Relaxed structures: Fm-3m Al(100) on Immm CsS(011)

19 cells of Al(100) on 5 of CsS(011), with [035] along [01-1]; the film is strained by +0.5% and −2.1% in the plane and +1.1% along its normal. The learned potential PET-MAD placed the film on the substrate, for up to three pairs of terminations. DFT then relaxed up to 6 Å on each side of the interface, with the rest of the substrate held and the rest of the film rigid, and the same atoms of each slab alone.

The interface (Al114Cs40S40), relaxed in r2SCAN+rVV10:
194
Lattice="0 11.5195 0 -12.8294 -5.7597 0 0 0 48" pbc="T T F"
Cs -7.702 -3.21 7.368
Cs -10.268 2.55 7.368
Cs -5.136 2.55 7.368
Cs -0.004 2.55 7.368
Cs -2.57 8.31 7.368
S -7.705 0.301 7.87
S -2.573 0.301 7.87
S -10.271 6.061 7.87
S -5.139 6.061 7.87
S -0.007 6.061 7.87
S -10.27 -4.126 9.517
S -7.705 1.634 9.517
S -2.573 1.634 9.517
S -5.139 7.394 9.517
S -0.007 7.394 9.517
Cs -10.271 -0.65 10.019
Cs -5.139 -0.65 10.019
Cs -7.705 5.11 10.019
Cs -2.573 5.11 10.019
Cs -0.007 10.87 10.019
Cs -10.264 -4.29 13.014
Cs -7.698 1.47 13.014
Cs -2.566 1.47 13.014
Cs -5.132 7.229 13.014
Cs 0 7.229 13.014
S -10.264 -0.814 13.534
S -5.132 -0.815 13.534
S -7.698 4.945 13.534
S -2.566 4.945 13.534
S 0 10.705 13.534
S -10.264 0.526 15.158
S -5.132 0.525 15.158
S 0 0.525 15.158
S -7.698 6.285 15.158
S -2.566 6.285 15.158
Cs -7.698 -1.759 15.678
Cs -10.264 4.001 15.678
Cs -5.132 4.001 15.678
Cs 0 4.001 15.678
Cs -2.566 9.761 15.678
Cs -10.264 0.375 18.669
Cs -5.132 0.375 18.669
Cs 0 0.375 18.669
Cs -7.698 6.135 18.669
Cs -2.566 6.135 18.669
S -7.698 -1.909 19.189
S -10.264 3.851 19.189
S -5.132 3.851 19.189
S 0 3.851 19.189
S -2.566 9.611 19.189
S -7.698 -0.569 20.813
S -2.566 -0.569 20.813
S -10.264 5.191 20.813
S -5.132 5.191 20.813
S 0 5.191 20.813
Cs -10.264 -2.853 21.332
Cs -7.698 2.907 21.332
Cs -2.566 2.907 21.332
Cs -5.132 8.667 21.332
Cs 0 8.667 21.332
Cs -12.82 -0.779 24.36
Cs -7.678 -0.802 24.366
Cs -2.574 -0.788 24.381
Cs -10.243 4.962 24.362
Cs -5.123 4.96 24.374
S -10.256 -3.058 24.795
S -12.825 2.713 24.823
S -7.681 2.679 24.804
S -2.545 2.707 24.829
S -5.127 8.447 24.847
S -10.242 -1.789 26.477
S -7.683 3.929 26.498
S -12.817 3.998 26.493
S -2.553 3.97 26.515
S -5.138 -1.833 26.551
Cs -12.797 -4.025 26.923
Cs -10.266 1.704 26.917
Cs -5.11 1.699 26.93
Cs -7.714 7.435 26.921
Cs -2.547 7.483 26.936
Al -12.761 4.26 30.345
Al -5.326 8.836 30.325
Al -10.725 -3.902 30.447
Al -11.417 -1.183 30.383
Al -8.725 -0.561 30.419
Al -6.688 2.769 30.425
Al -3.983 3.384 30.415
Al -1.283 3.961 30.39
Al -10.068 4.892 30.403
Al -4.67 6.108 30.434
Al -8.026 -3.283 30.525
Al -6.023 0.033 30.455
Al -3.313 0.649 30.456
Al -0.61 1.227 30.528
Al -12.094 1.538 30.468
Al -9.382 2.169 30.516
Al -7.371 5.492 30.458
Al -1.96 6.688 30.526
Al -2.628 9.438 30.452
Al -12.422 -2.837 32.494
Al -9.732 -2.227 32.493
Al -7.016 -1.625 32.496
Al -4.329 -1.035 32.479
Al -1.623 -0.432 32.502
Al -10.405 0.482 32.5
Al -7.696 1.096 32.503
Al -4.999 1.709 32.492
Al -2.3 2.318 32.496
Al -11.082 3.229 32.491
Al -8.374 3.833 32.501
Al -5.672 4.43 32.486
Al -2.978 5.025 32.496
Al -0.268 5.624 32.496
Al -11.748 5.933 32.489
Al -9.055 6.548 32.505
Al -6.338 7.168 32.492
Al -3.657 7.772 32.492
Al -0.94 8.382 32.497
Al -10.743 -3.906 34.532
Al -8.04 -3.298 34.534
Al -11.413 -1.18 34.538
Al -8.707 -0.572 34.534
Al -6.007 0.038 34.537
Al -3.31 0.638 34.528
Al -0.61 1.249 34.532
Al -12.09 1.551 34.533
Al -9.392 2.157 34.534
Al -6.689 2.768 34.533
Al -3.989 3.368 34.537
Al -1.286 3.976 34.535
Al -12.763 4.28 34.535
Al -10.061 4.883 34.538
Al -7.357 5.497 34.534
Al -4.658 6.096 34.533
Al -1.961 6.705 34.529
Al -5.339 8.829 34.531
Al -2.638 9.431 34.537
Al -12.426 -2.845 36.56
Al -9.725 -2.238 36.56
Al -7.024 -1.632 36.56
Al -4.323 -1.026 36.56
Al -1.622 -0.419 36.56
Al -10.4 0.49 36.56
Al -7.699 1.096 36.56
Al -4.998 1.703 36.56
Al -2.297 2.309 36.56
Al -11.075 3.218 36.56
Al -8.374 3.825 36.56
Al -5.674 4.431 36.56
Al -2.973 5.037 36.56
Al -0.272 5.644 36.56
Al -11.751 5.947 36.56
Al -9.05 6.553 36.56
Al -6.349 7.159 36.56
Al -3.648 7.766 36.56
Al -0.947 8.372 36.56
Al -10.742 -3.905 38.589
Al -8.041 -3.299 38.589
Al -11.417 -1.177 38.589
Al -8.716 -0.571 38.589
Al -6.015 0.036 38.589
Al -3.314 0.642 38.589
Al -0.613 1.248 38.589
Al -12.092 1.551 38.589
Al -9.391 2.158 38.589
Al -6.69 2.764 38.589
Al -3.989 3.37 38.589
Al -1.288 3.976 38.589
Al -12.767 4.28 38.589
Al -10.066 4.886 38.589
Al -7.365 5.492 38.589
Al -4.665 6.098 38.589
Al -1.964 6.705 38.589
Al -5.34 8.827 38.589
Al -2.639 9.433 38.589
Al -12.429 -2.846 40.632
Al -9.728 -2.24 40.632
Al -7.027 -1.633 40.632
Al -4.326 -1.027 40.632
Al -1.625 -0.421 40.632
Al -10.403 0.489 40.632
Al -7.702 1.095 40.632
Al -5.002 1.701 40.632
Al -2.301 2.308 40.632
Al -11.079 3.217 40.632
Al -8.378 3.823 40.632
Al -5.677 4.43 40.632
Al -2.976 5.036 40.632
Al -0.275 5.642 40.632
Al -11.754 5.945 40.632
Al -9.053 6.552 40.632
Al -6.352 7.158 40.632
Al -3.651 7.764 40.632
Al -0.95 8.371 40.632

The strained slab of Fm-3m Al(100) alone (Al114), relaxed in r2SCAN+rVV10:
114
Lattice="0 11.5195 0 -12.8294 -5.7597 0 0 0 24" pbc="T T F"
Al -10.738 -3.905 6.914
Al -8.037 -3.298 6.914
Al -11.413 -1.176 6.914
Al -8.712 -0.57 6.914
Al -6.011 0.036 6.914
Al -3.311 0.643 6.914
Al -0.61 1.249 6.914
Al -12.089 1.552 6.914
Al -9.388 2.158 6.914
Al -6.687 2.764 6.914
Al -3.986 3.371 6.914
Al -1.285 3.977 6.914
Al -12.764 4.28 6.914
Al -10.063 4.886 6.914
Al -7.362 5.493 6.914
Al -4.661 6.099 6.914
Al -1.96 6.705 6.914
Al -5.336 8.827 6.914
Al -2.635 9.434 6.914
Al -12.428 -2.843 8.956
Al -9.727 -2.237 8.956
Al -7.026 -1.631 8.956
Al -4.325 -1.024 8.956
Al -1.624 -0.418 8.956
Al -10.402 0.492 8.956
Al -7.701 1.098 8.956
Al -5 1.704 8.956
Al -2.299 2.31 8.956
Al -11.077 3.22 8.956
Al -8.376 3.826 8.956
Al -5.675 4.432 8.956
Al -2.974 5.039 8.956
Al -0.273 5.645 8.956
Al -11.752 5.948 8.956
Al -9.051 6.554 8.956
Al -6.351 7.161 8.956
Al -3.649 7.767 8.956
Al -0.949 8.373 8.956
Al -10.737 -3.905 10.984
Al -8.036 -3.298 10.984
Al -11.412 -1.176 10.984
Al -8.712 -0.57 10.984
Al -6.011 0.036 10.984
Al -3.31 0.643 10.984
Al -0.609 1.249 10.984
Al -12.088 1.552 10.984
Al -9.387 2.158 10.984
Al -6.686 2.764 10.984
Al -3.985 3.371 10.984
Al -1.284 3.977 10.984
Al -12.763 4.28 10.984
Al -10.062 4.886 10.984
Al -7.361 5.493 10.984
Al -4.66 6.099 10.984
Al -1.959 6.705 10.984
Al -5.335 8.827 10.984
Al -2.635 9.434 10.984
Al -12.424 -2.844 13.015
Al -9.723 -2.238 13.015
Al -7.022 -1.631 13.015
Al -4.321 -1.025 13.015
Al -1.62 -0.419 13.015
Al -10.398 0.491 13.015
Al -7.697 1.097 13.015
Al -4.996 1.703 13.015
Al -2.295 2.309 13.015
Al -11.073 3.219 13.015
Al -8.372 3.825 13.015
Al -5.671 4.431 13.015
Al -2.97 5.038 13.015
Al -0.269 5.644 13.015
Al -11.748 5.947 13.015
Al -9.047 6.554 13.015
Al -6.346 7.16 13.015
Al -3.646 7.766 13.015
Al -0.945 8.372 13.015
Al -10.739 -3.905 15.043
Al -8.038 -3.298 15.043
Al -11.415 -1.176 15.043
Al -8.714 -0.57 15.043
Al -6.013 0.036 15.043
Al -3.312 0.642 15.043
Al -0.611 1.249 15.043
Al -12.09 1.552 15.043
Al -9.389 2.158 15.043
Al -6.688 2.764 15.043
Al -3.987 3.371 15.043
Al -1.286 3.977 15.043
Al -12.765 4.28 15.043
Al -10.064 4.886 15.043
Al -7.363 5.493 15.043
Al -4.662 6.099 15.043
Al -1.961 6.705 15.043
Al -5.338 8.827 15.043
Al -2.637 9.434 15.043
Al -12.427 -2.845 17.086
Al -9.726 -2.239 17.086
Al -7.025 -1.633 17.086
Al -4.324 -1.026 17.086
Al -1.623 -0.42 17.086
Al -10.401 0.489 17.086
Al -7.7 1.096 17.086
Al -4.999 1.702 17.086
Al -2.298 2.308 17.086
Al -11.076 3.218 17.086
Al -8.375 3.824 17.086
Al -5.675 4.43 17.086
Al -2.974 5.037 17.086
Al -0.273 5.643 17.086
Al -11.752 5.946 17.086
Al -9.051 6.552 17.086
Al -6.35 7.159 17.086
Al -3.649 7.765 17.086
Al -0.948 8.371 17.086
